Relaxed crystal structures

K3BiS4 (I-43m), relaxed in r2SCAN+rVV10:
{"group": "I-43m", "cell": {"a": 7.674}, "sites": [["K", "6b", 0, 0.5, 0.5], ["Bi", "2a", 0, 0, 0], ["S", "8c", 0.1858, 0.1858, 0.1858]]}

Bi3ScS6 (Ia-3), relaxed in r2SCAN+rVV10:
{"group": "Ia-3", "cell": {"a": 12.745}, "sites": [["Bi", "24d", 0.9462, 0, 0.25], ["Sc", "8b", 0.25, 0.25, 0.25], ["S", "48e", 0.3872, 0.1701, 0.3784]]}

Bi2S3 (Ia-3), relaxed in r2SCAN+rVV10:
{"group": "Ia-3", "cell": {"a": 13.02}, "sites": [["Bi", "24d", 0.9512, 0, 0.25], ["Bi", "8b", 0.25, 0.25, 0.25], ["S", "48e", 0.395, 0.1614, 0.3827]]}

Bi3InS6 (Ia-3), relaxed in r2SCAN+rVV10:
{"group": "Ia-3", "cell": {"a": 12.833}, "sites": [["Bi", "24d", 0.9455, 0, 0.25], ["In", "8b", 0.25, 0.25, 0.25], ["S", "48e", 0.3877, 0.169, 0.3793]]}

YBiS3 (P213), relaxed in r2SCAN+rVV10:
{"group": "P2_13", "cell": {"a": 8.082}, "sites": [["Y", "4a", 0.0828, 0.0828, 0.0828], ["Bi", "4a", 0.3618, 0.3618, 0.3618], ["S", "12b", 0.2367, 0.6364, 0.5118]]}

BiSbS3 (P213), relaxed in r2SCAN+rVV10:
{"group": "P2_13", "cell": {"a": 8.144}, "sites": [["Bi", "4a", 0.0658, 0.0658, 0.0658], ["Sb", "4a", 0.3682, 0.3682, 0.3682], ["S", "12b", 0.2563, 0.6197, 0.5086]]}

LuBiS3 (P213), relaxed in r2SCAN+rVV10:
{"group": "P2_13", "cell": {"a": 7.992}, "sites": [["Lu", "4a", 0.0846, 0.0846, 0.0846], ["Bi", "4a", 0.3595, 0.3595, 0.3595], ["S", "12b", 0.2313, 0.6413, 0.5106]]}

TmBiS3 (P213), relaxed in r2SCAN+rVV10:
{"group": "P2_13", "cell": {"a": 8.009}, "sites": [["Tm", "4a", 0.0841, 0.0841, 0.0841], ["Bi", "4a", 0.36, 0.36, 0.36], ["S", "12b", 0.2324, 0.6403, 0.5107]]}
